Relaxed structures from a DFT study of one V atom on free-standing graphene with a divacancy whose 4 rim atoms each carry one H

They can include metastable forms and reference structures, such as a clean host or a free molecule. Learned potentials proposed many of the starting structures, and made any amorphous part.

A slab (C70H4V, net moment 1 μB), relaxed in r2SCAN+rVV10:
75
Lattice="14.7285 0 0 -7.3642 12.7552 0 0 0 14" pbc="T T F"
H 13.545 0.173 5.597
H -6.627 11.818 5.592
C 8 10.882 6.154
C 5.422 12.372 6.159
C 6.741 10.23 6.263
C 5.487 10.954 6.264
C 11.643 0.351 6.57
C 6.74 8.836 6.565
C -5.519 10.259 6.562
C 4.28 10.256 6.566
C 5.519 8.14 6.706
C 7.976 8.137 6.657
C 9.208 8.843 6.682
C 4.288 8.85 6.706
C 3.057 10.977 6.659
C 3.053 12.397 6.686
C 9.196 0.35 6.811
C 9.209 1.768 6.835
C 11.683 1.759 6.825
C 6.751 6.019 6.846
C 9.208 6.016 6.843
C 5.524 6.729 6.839
C 7.979 6.724 6.784
C -4.297 8.14 6.807
C 3.064 8.149 6.839
C -3.075 8.86 6.828
C 1.835 8.857 6.844
C -3.085 10.282 6.838
C 1.832 10.273 6.781
C -4.319 10.999 6.814
C 0.604 10.984 6.837
C 0.603 12.4 6.848
C 6.738 0.354 6.9
C 6.748 1.77 6.932
C 7.981 2.476 6.888
C 10.445 2.47 6.85
C 7.982 3.893 6.896
C 10.44 3.886 6.895
C 6.752 4.603 6.917
C 9.21 4.597 6.881
C 11.671 4.592 6.924
C -3.064 6.013 6.907
C 4.299 6.028 6.944
C -1.843 6.73 6.935
C 3.069 6.738 6.944
C 10.435 6.723 6.851
C 0.609 8.15 6.915
C -1.848 8.15 6.885
C -0.621 8.86 6.89
C -0.626 10.276 6.872
C -1.856 10.986 6.883
C -1.86 12.404 6.912
C 4.274 0.356 7.022
C 5.521 2.479 7.019
C -1.83 3.88 7.033
C 5.526 3.901 6.998
C 4.303 4.615 7.032
C -0.615 6.022 7.024
C 1.844 6.035 7.034
C 0.613 6.737 7
C 4.296 1.776 7.112
C 12.906 2.453 7.078
C 3.077 3.916 7.15
C -0.612 4.61 7.12
C -4.33 12.404 7.066
C 3.076 2.501 7.237
C 0.626 3.916 7.242
C 1.851 4.624 7.151
C 1.825 0.368 7.438
C -0.595 1.765 7.445
C 1.863 1.815 7.425
C 0.64 2.522 7.428
V 7.163 12.406 7.398
H 13.974 1.151 8.408
H -5.987 12.676 8.403

A slab (C70H4V, net moment 1 μB), relaxed in r2SCAN+rVV10:
75
Lattice="14.7285 0 0 -7.3642 12.7552 0 0 0 14" pbc="T T F"
H 13.662 0.128 5.36
H -6.722 11.896 5.36
C 7.981 10.871 5.688
C 5.423 12.348 5.688
C 6.746 10.227 5.753
C 5.482 10.957 5.753
C 6.739 8.832 6.007
C 4.278 10.253 6.007
C 11.662 0.332 6.074
C 5.512 8.13 6.112
C 7.971 8.137 6.13
C 4.284 8.839 6.112
C -5.544 10.266 6.074
C 3.06 10.972 6.129
C 5.519 6.724 6.234
C 7.976 6.719 6.24
C 3.062 8.142 6.234
C 9.194 8.849 6.184
C 1.83 10.267 6.24
C 3.065 12.387 6.184
C 9.206 0.346 6.303
C 9.215 1.763 6.322
C 11.687 1.761 6.341
C 10.453 2.469 6.346
C 6.756 4.6 6.345
C 4.295 6.023 6.317
C 6.751 6.013 6.268
C 9.201 6.015 6.322
C 3.067 6.732 6.317
C 10.428 6.731 6.344
C -4.305 8.146 6.303
C 0.605 8.152 6.345
C -3.082 8.862 6.322
C 1.831 8.854 6.267
C -3.09 10.288 6.346
C -4.32 11.003 6.341
C 0.608 10.977 6.322
C 0.614 12.397 6.343
C 6.753 0.351 6.404
C 6.76 1.766 6.418
C 7.988 2.471 6.367
C 5.527 3.895 6.406
C 7.982 3.892 6.359
C 10.437 3.888 6.402
C 4.303 4.608 6.403
C 9.207 4.598 6.364
C 11.657 4.603 6.443
C -3.074 6.025 6.405
C 1.838 6.032 6.403
C -1.852 6.738 6.418
C 0.608 6.735 6.406
C -1.855 8.154 6.367
C -0.622 8.86 6.359
C -0.622 10.273 6.364
C -1.853 10.983 6.401
C -1.843 12.398 6.443
C 5.53 2.479 6.471
C 3.08 3.908 6.484
C 1.843 4.622 6.484
C -0.619 6.029 6.471
C 4.3 0.345 6.564
C 4.306 1.776 6.57
C 3.092 2.503 6.583
C 12.881 2.48 6.635
C -1.853 3.897 6.564
C 0.621 3.93 6.583
C -0.616 4.618 6.57
C -4.293 12.396 6.635
C 1.858 1.8 6.69
C 0.629 2.51 6.69
H 14.113 0.767 6.919
H -6.394 12.607 6.917
C 1.896 0.395 6.961
C -0.607 1.84 6.961
V 0.883 1.532 8.64

A slab (C70H4V), relaxed in r2SCAN+rVV10:
75
Lattice="14.7285 0 0 -7.3642 12.7552 0 0 0 14" pbc="T T F"
H 1.396 0.054 5.409
H 14.02 1 5.842
C 1.927 0.413 6.293
H 7.65 11.601 6.289
C -0.62 1.883 6.488
C 1.88 1.828 6.565
C 0.641 2.543 6.617
C -4.262 12.406 6.666
C 4.31 0.351 6.872
C 4.312 1.781 6.929
C 3.089 2.504 6.891
C 12.887 2.504 6.874
C 0.631 3.93 6.945
C -4.309 10.992 6.858
C -1.842 3.91 7.023
C -0.606 4.622 7.027
C -3.078 10.282 7.003
C -1.841 10.983 7.033
C -1.83 12.397 7.013
C 6.763 0.351 7.093
C 6.764 1.767 7.119
C 11.685 1.761 7.09
C 5.53 2.476 7.089
C 10.451 2.474 7.141
C 3.079 3.902 7.086
C 1.849 4.616 7.098
C -0.611 6.03 7.15
C -3.074 8.867 7.128
C -5.549 10.286 7.051
C -0.611 10.276 7.138
C 7.904 10.955 7.144
C 9.228 0.35 7.168
C 9.223 1.766 7.167
C 7.989 2.474 7.177
C 5.53 3.891 7.205
C 7.987 3.891 7.231
C 10.442 3.894 7.162
C 4.302 4.598 7.227
C 9.214 4.602 7.23
C 11.662 4.612 7.151
C -3.067 6.03 7.195
C 1.842 6.026 7.231
C -1.842 6.74 7.18
C 0.617 6.734 7.214
C 10.432 6.739 7.237
C -4.299 8.16 7.2
C -1.843 8.157 7.17
C 0.615 8.151 7.247
C -0.613 8.861 7.183
C 9.201 8.877 7.236
C 0.618 10.982 7.191
C 0.63 12.398 7.15
C 11.696 0.349 7.283
C 6.757 4.597 7.28
C 4.295 6.008 7.344
C 9.211 6.02 7.276
C 3.067 6.722 7.332
C 1.84 8.852 7.315
C 1.846 10.274 7.296
C 3.099 12.398 7.255
C 6.754 6.01 7.369
C 5.52 6.706 7.42
C 7.983 6.726 7.354
C 3.062 8.135 7.377
C 7.978 8.141 7.372
C 4.288 8.832 7.45
C 3.07 10.974 7.357
C 5.511 8.117 7.488
C 6.737 8.818 7.481
C 4.287 10.248 7.455
C 6.716 10.221 7.454
C 5.508 10.934 7.54
V 0.247 0.334 7.595
C 5.561 12.378 7.6
H 13.35 0.004 8.591

A slab (C70H4V, net moment 1 μB), relaxed in r2SCAN+rVV10:
75
Lattice="14.7285 0 0 -7.3642 12.7552 0 0 0 14" pbc="T T F"
H -6.812 11.865 5.915
H 14.186 0.907 5.957
C 3.048 8.137 6.042
C 5.539 3.902 6.11
C 4.312 4.614 6.085
C 6.765 4.601 6.138
C 1.84 6.04 6.147
C 4.297 6.021 6.054
C 3.064 6.73 6.055
C 5.522 6.713 6.101
C 0.597 8.152 6.143
C 4.274 8.824 6.092
C 1.822 8.851 6.079
C 1.82 10.269 6.112
C 0.595 10.983 6.13
C 0.611 12.399 6.136
C 9.208 0.348 6.187
C 6.75 0.355 6.151
C 6.766 1.771 6.151
C 9.223 1.764 6.246
C 5.54 2.485 6.159
C 7.995 2.475 6.186
C 3.088 3.929 6.178
C 7.994 3.891 6.202
C 1.862 4.639 6.244
C 6.757 6.014 6.155
C 0.606 6.739 6.193
C 5.501 8.116 6.158
C -0.632 8.862 6.208
C 4.255 10.227 6.218
C -0.634 10.278 6.185
C 3.041 10.963 6.193
C -1.846 12.406 6.216
C 4.299 0.369 6.323
C 4.321 1.792 6.267
C 3.108 2.527 6.317
C 9.219 4.596 6.29
C -0.618 6.032 6.311
C 9.211 6.015 6.316
C -1.849 6.739 6.342
C 7.981 6.722 6.259
C 7.967 8.133 6.339
C -1.856 8.158 6.302
C 6.719 8.807 6.307
C -1.861 10.99 6.261
C 3.064 12.386 6.266
C 10.454 2.463 6.372
C 0.645 3.949 6.407
C 10.446 3.884 6.375
C -0.605 4.622 6.412
C 11.668 4.601 6.437
C -3.068 6.021 6.394
C 10.43 6.732 6.38
C -4.306 8.152 6.416
C -3.085 8.87 6.373
C 6.68 10.199 6.437
C -3.092 10.291 6.379
C 11.641 0.316 6.528
C 11.68 1.74 6.515
C 0.684 2.558 6.543
C -1.829 3.894 6.502
C 9.19 8.86 6.452
C -5.555 10.281 6.531
C 5.449 10.885 6.493
C 7.896 10.926 6.528
C -4.318 11.012 6.521
C -0.534 1.829 6.6
C 1.915 1.87 6.599
C 12.917 2.472 6.572
C -4.278 12.436 6.576
C 5.428 12.267 6.891
C 1.935 0.476 6.958
V 7.356 12.735 7.489
H 5.596 12.406 8.03
H 1.742 0.298 8.085
